Relaxed point defects in PdGe64 (R-3m)

Each is one defect in a periodic cell, named by the atoms that it adds and removes. Nearby atoms may have rearranged, and its site needn't be the most stable one. Unless it was free, the lattice is the bulk crystal's, which may come from another functional.

One interstitial Cu atom (CuGe64Pd, charge +1), relaxed in r2SCAN:
66
Lattice="8.0602 4.6536 6.5719 -8.0602 4.6536 6.5719 0 -9.3071 6.5719" pbc="T T T"
Ge 0.01 -2.347 2.86
Ge -2.062 1.159 2.884
Ge 2.044 1.166 2.918
Ge -0.012 -0.004 3.637
Ge 0.193 -6.826 6.125
Ge 2.077 -3.446 6.118
Ge 0 0.002 6.108
Ge 5.975 3.33 6.094
Ge -2.005 3.487 6.138
Ge -2.008 -3.407 6.151
Ge -4.024 -0.006 6.194
Ge 4.042 -0.003 6.194
Ge -5.943 3.427 6.16
Ge 2.011 3.49 6.176
Pd -0.058 -9.212 6.575
Cu -1.99 -5.858 6.614
Ge 2.007 -1.142 6.949
Ge -2.001 -1.119 7.029
Ge -3.97 2.303 7.036
Ge -0.006 2.315 6.957
Ge 3.981 2.303 7.037
Ge 0.09 -4.52 7.061
Ge 4.028 -4.666 9.421
Ge -6.038 -1.153 9.401
Ge 2.001 -1.163 9.408
Ge -0.005 2.32 9.418
Ge -2.026 5.808 9.404
Ge -4.04 -4.651 9.45
Ge 0.018 -4.638 9.517
Ge -2.003 -1.157 9.485
Ge 6.055 -1.155 9.462
Ge -4.011 2.34 9.49
Ge 4.037 2.342 9.484
Ge 2.02 5.81 9.475
Ge -4.042 -2.319 10.233
Ge 4.015 -2.331 10.199
Ge -6.037 1.158 10.242
Ge 2.009 1.158 10.228
Ge -0.018 4.646 10.225
Ge -2.024 -5.818 10.251
Ge 2.033 -5.818 10.295
Ge 0.009 -2.309 10.309
Ge -2.004 1.168 10.297
Ge 6.054 1.172 10.267
Ge -4.015 4.661 10.311
Ge 4.02 4.653 10.32
Ge -3.979 -2.295 12.679
Ge 3.879 -2.333 12.653
Ge 1.973 1.176 12.685
Ge -0.004 4.59 12.679
Ge -0.011 -2.306 12.767
Ge -1.996 1.167 12.759
Ge -2.015 -3.502 13.521
Ge -4.02 0.005 13.54
Ge 2.018 3.483 13.526
Ge 5.806 -3.594 13.59
Ge -5.877 -3.494 13.616
Ge 1.953 -3.513 13.598
Ge 0.002 0.005 13.608
Ge 3.958 0.043 13.564
Ge -2.015 3.485 13.576
Ge 0.018 6.861 13.556
Ge 0.015 0.012 16.078
Ge -2.026 -1.185 16.794
Ge 0.027 2.368 16.832
Ge 2.031 -1.179 16.857

One interstitial Cu atom (CuGe64Pd, charge +3), relaxed in r2SCAN:
66
Lattice="8.0602 4.6536 6.5719 -8.0602 4.6536 6.5719 0 -9.3071 6.5719" pbc="T T T"
Pd -0.008 -0.005 0.037
Ge 0.015 -2.363 2.892
Ge -2.042 1.195 2.894
Ge 2.04 1.181 2.911
Ge -0.003 -0.001 3.615
Ge 0.026 0.015 6.071
Ge 5.95 3.439 6.127
Ge -0.076 -6.836 6.151
Ge -1.941 -3.572 6.162
Ge 2.054 -3.461 6.179
Ge 4.024 0.017 6.203
Ge -4.067 0.101 6.163
Ge -5.95 3.361 6.151
Ge -1.969 3.507 6.179
Ge 2.029 3.478 6.203
Cu -4.03 -2.335 6.656
Ge -1.929 -1.118 7.035
Ge 2.002 -1.145 6.978
Ge 0.013 2.304 6.98
Ge 0.103 -4.595 7.124
Ge 4.013 2.315 7.085
Ge -3.922 2.378 7.124
Ge 4.017 -4.68 9.412
Ge 1.989 -1.156 9.427
Ge 6.043 -1.16 9.443
Ge -0.006 2.302 9.427
Ge -2.047 5.818 9.412
Ge 2.017 5.813 9.444
Ge -4.025 -4.688 9.463
Ge -2.003 -1.155 9.488
Ge -6.071 -1.141 9.463
Ge 4.045 2.334 9.532
Ge 0.013 -4.651 9.562
Ge -4.022 2.337 9.561
Ge -4.042 -2.335 10.2
Ge 4.02 -2.339 10.183
Ge -0.016 4.65 10.183
Ge -2.014 -5.814 10.314
Ge 2.046 -5.816 10.332
Ge 0.013 -2.305 10.324
Ge 6.067 1.145 10.286
Ge -6.042 1.162 10.313
Ge -1.988 1.163 10.325
Ge 2.013 1.16 10.266
Ge -4.016 4.677 10.33
Ge 4.025 4.677 10.287
Ge 3.92 -2.39 12.62
Ge -4.01 -2.316 12.65
Ge -0.112 4.596 12.62
Ge 1.937 1.124 12.718
Ge -0.008 -2.304 12.771
Ge -1.999 1.147 12.772
Ge -2.028 -3.479 13.54
Ge -4.023 -0.019 13.54
Ge 1.969 -3.512 13.577
Ge -5.946 -3.441 13.617
Ge 5.953 -3.35 13.601
Ge 4.072 -0.115 13.585
Ge -2.055 3.462 13.577
Ge 1.935 3.579 13.585
Ge 0.088 6.83 13.601
Ge -0.021 -0.014 13.675
Ge 0.003 0.002 16.128
Ge -2.037 -1.179 16.836
Ge 2.038 -1.195 16.859
Ge -0.014 2.361 16.861

One interstitial Cu atom (CuGe64Pd, charge -1), loosely relaxed in r2SCAN:
66
Lattice="8.0602 4.6536 6.5719 -8.0602 4.6536 6.5719 0 -9.3071 6.5719" pbc="T T T"
Ge 0.01 -2.325 2.841
Ge -2.009 1.145 2.884
Ge 1.998 1.13 2.87
Ge -0.02 -0.022 3.715
Cu 0.084 -4.772 4.811
Ge -6.033 3.484 6.125
Ge 6.05 3.473 6.141
Ge -2.025 -3.443 6.177
Ge 2.068 -3.444 6.16
Ge -4.043 0.04 6.167
Ge 0.007 0.012 6.168
Ge 4.027 0.031 6.168
Ge -2 3.49 6.171
Ge 2.027 3.484 6.174
Ge -0.027 -6.684 6.416
Ge -2.037 -1.121 6.979
Ge 2.009 -1.137 7.001
Ge -0.002 2.322 6.998
Ge 4.021 2.332 7.022
Ge -4.039 2.35 7.004
Ge 0.002 -4.374 7.255
Ge -4.009 -4.67 9.441
Ge 4.039 -4.672 9.447
Ge -6.026 -1.199 9.407
Ge -2.029 -1.19 9.446
Ge 6.009 -1.227 9.398
Ge 2.033 5.736 9.423
Ge -2.031 5.76 9.44
Ge 2.013 -1.177 9.46
Ge -4.013 2.328 9.464
Ge 0.012 2.305 9.453
Ge 4.056 2.314 9.477
Ge 0.022 -4.631 9.671
Ge -6.052 1.136 10.23
Ge 6.061 1.099 10.247
Ge -2.039 -5.853 10.295
Ge 2.042 -5.867 10.299
Ge -4.046 -2.363 10.282
Ge 3.999 -2.363 10.282
Ge -2.019 1.125 10.259
Ge 2.017 1.138 10.266
Ge -4.063 4.637 10.288
Ge -0.014 4.62 10.264
Ge 4.038 4.626 10.289
Ge -0.018 -2.288 10.352
Ge -4.021 -2.335 12.736
Ge 4.023 -2.327 12.734
Ge -2.026 1.157 12.712
Ge 2.044 1.165 12.714
Ge 0.003 4.615 12.718
Ge -0.007 -2.286 12.793
Ge 1.999 -3.501 13.545
Ge -2.044 3.474 13.512
Ge 2.017 3.473 13.528
Ge -0.006 6.938 13.525
Ge -2.023 -3.506 13.561
Ge 6.026 -3.469 13.569
Ge -6.076 -3.43 13.562
Ge -4.034 -0.023 13.564
Ge -0.004 0.044 13.553
Ge 4.027 -0.012 13.558
Ge 0.038 -0.111 15.989
Ge 2.058 -1.264 16.797
Ge -2.043 -1.233 16.819
Ge -0.027 2.33 16.829
Pd -0.008 0.414 18.512
